Relaxed structures: Bi2Si2O7

Biaxial strain was applied to Bi2Si2O7 in the (001) plane. Positive strain is tensile. Indices refer to the conventional cell of the ordered crystal (C2/m). The atoms and the rest of the lattice relaxed, so that the only stress is the imposed one.

Bi2Si2O7 (C2/m), relaxed in PBEsol (VASP):
{"group": "C2/m", "cell": {"a": 7.087, "b": 9.268, "c": 4.735, "beta": 100.13}, "sites": [["Bi", "4g", 0, 0.3055, 0], ["O", "2c", 0, 0, 0.5], ["O", "4i", 0.128, 0.5, 0.268], ["O", "8j", 0.2479, 0.1469, 0.2469], ["Si", "4i", 0.2186, 0, 0.4261]]}

Bi2Si2O7 (C2/m), -0.5% biaxial strain in the (001) plane, relaxed in HSE06 (VASP):
{"group": "C2/m", "cell": {"a": 7.033, "b": 9.301, "c": 4.743, "beta": 100.22}, "sites": [["Bi", "4g", 0, 0.3079, 0], ["O", "2c", 0, 0, 0.5], ["O", "4i", 0.1298, 0.5, 0.2674], ["O", "8j", 0.2488, 0.1448, 0.2483], ["Si", "4i", 0.2183, 0, 0.4261]]}

Bi2Si2O7 (C2/m), -0.5% biaxial strain in the (001) plane, relaxed in PBEsol (VASP):
{"group": "C2/m", "cell": {"a": 7.052, "b": 9.221, "c": 4.763, "beta": 100.02}, "sites": [["Bi", "4g", 0, 0.3047, 0], ["O", "2c", 0, 0, 0.5], ["O", "4i", 0.128, 0.5, 0.2672], ["O", "8j", 0.2491, 0.1474, 0.2489], ["Si", "4i", 0.2198, 0, 0.4276]]}

Bi2Si2O7 (C2/m), -0.5% biaxial strain in the (001) plane, relaxed in r2SCAN (VASP):
{"group": "C2/m", "cell": {"a": 7.063, "b": 9.226, "c": 4.747, "beta": 99.89}, "sites": [["Bi", "4g", 0, 0.3048, 0], ["O", "2c", 0, 0, 0.5], ["O", "4i", 0.1308, 0.5, 0.2643], ["O", "8j", 0.2491, 0.3538, 0.7475], ["Si", "4i", 0.2194, 0, 0.4299]]}

Bi2Si2O7 (C2/m), +0.5% biaxial strain in the (001) plane, relaxed in HSE06 (VASP):
{"group": "C2/m", "cell": {"a": 7.104, "b": 9.395, "c": 4.689, "beta": 100.42}, "sites": [["Bi", "4g", 0, 0.3096, 0], ["O", "2c", 0, 0, 0.5], ["O", "4i", 0.1299, 0.5, 0.2684], ["O", "8j", 0.2469, 0.1438, 0.245], ["Si", "4i", 0.2162, 0, 0.4234]]}

Bi2Si2O7 (C2/m), +0.5% biaxial strain in the (001) plane, relaxed in PBEsol (VASP):
{"group": "C2/m", "cell": {"a": 7.122, "b": 9.314, "c": 4.708, "beta": 100.24}, "sites": [["Bi", "4g", 0, 0.3064, 0], ["O", "2c", 0, 0, 0.5], ["O", "4i", 0.1281, 0.5, 0.2688], ["O", "8j", 0.2467, 0.1464, 0.245], ["Si", "4i", 0.2174, 0, 0.4247]]}

Bi2Si2O7 (C2/m), +0.5% biaxial strain in the (001) plane, relaxed in r2SCAN (VASP):
{"group": "C2/m", "cell": {"a": 7.134, "b": 9.318, "c": 4.693, "beta": 100.11}, "sites": [["Bi", "4g", 0, 0.3065, 0], ["O", "2c", 0, 0, 0.5], ["O", "4i", 0.1307, 0.5, 0.2661], ["O", "8j", 0.2484, 0.1452, 0.2485], ["Si", "4i", 0.2171, 0, 0.4269]]}

Bi2Si2O7 (C2/m), +1% biaxial strain in the (001) plane, relaxed in HSE06 (VASP):
{"group": "C2/m", "cell": {"a": 7.139, "b": 9.441, "c": 4.661, "beta": 100.51}, "sites": [["Bi", "4g", 0, 0.3104, 0], ["O", "2c", 0, 0, 0.5], ["O", "4i", 0.13, 0.5, 0.2688], ["O", "8j", 0.2459, 0.1433, 0.2435], ["Si", "4i", 0.2151, 0, 0.4222]]}

Bi2Si2O7 (C2/m), +1% biaxial strain in the (001) plane, relaxed in PBEsol (VASP):
{"group": "C2/m", "cell": {"a": 7.158, "b": 9.36, "c": 4.68, "beta": 100.34}, "sites": [["Bi", "4g", 0, 0.3071, 0], ["O", "2c", 0, 0, 0.5], ["O", "4i", 0.1282, 0.5, 0.2694], ["O", "8j", 0.2456, 0.1459, 0.2431], ["Si", "4i", 0.2163, 0, 0.4232]]}

Bi2Si2O7 (C2/m), +1% biaxial strain in the (001) plane, relaxed in r2SCAN (VASP):
{"group": "C2/m", "cell": {"a": 7.169, "b": 9.365, "c": 4.666, "beta": 100.22}, "sites": [["Bi", "4g", 0, 0.3073, 0], ["O", "2c", 0, 0, 0.5], ["O", "4i", 0.1307, 0.5, 0.2669], ["O", "8j", 0.2471, 0.1447, 0.2465], ["Si", "4i", 0.216, 0, 0.4254]]}

Bi2Si2O7 (C2/m), +1% biaxial strain in the (001) plane, other dimensions held, relaxed in HSE06 (VASP):
{"group": "C2/m", "cell": {"a": 7.139, "b": 9.441, "c": 4.717, "beta": 100.41}, "sites": [["Bi", "4g", 0, 0.311, 0], ["O", "2c", 0, 0, 0.5], ["O", "4i", 0.1306, 0.5, 0.2706], ["O", "8j", 0.2459, 0.1431, 0.2437], ["Si", "4i", 0.2153, 0, 0.4223]]}

Bi2Si2O7 (C2/m), +1% biaxial strain in the (001) plane, other dimensions held, relaxed in PBEsol (VASP):
{"group": "C2/m", "cell": {"a": 7.158, "b": 9.36, "c": 4.737, "beta": 100.23}, "sites": [["Bi", "4g", 0, 0.3078, 0], ["O", "2c", 0, 0, 0.5], ["O", "4i", 0.1288, 0.5, 0.2718], ["O", "8j", 0.2453, 0.1456, 0.2429], ["Si", "4i", 0.2164, 0, 0.4232]]}

Bi2Si2O7 (C2/m), +1% biaxial strain in the (001) plane, other dimensions held, relaxed in r2SCAN (VASP):
{"group": "C2/m", "cell": {"a": 7.169, "b": 9.365, "c": 4.722, "beta": 100.1}, "sites": [["Bi", "4g", 0, 0.308, 0], ["O", "2c", 0, 0, 0.5], ["O", "4i", 0.1313, 0.5, 0.269], ["O", "8j", 0.247, 0.1444, 0.2465], ["Si", "4i", 0.2161, 0, 0.4255]]}
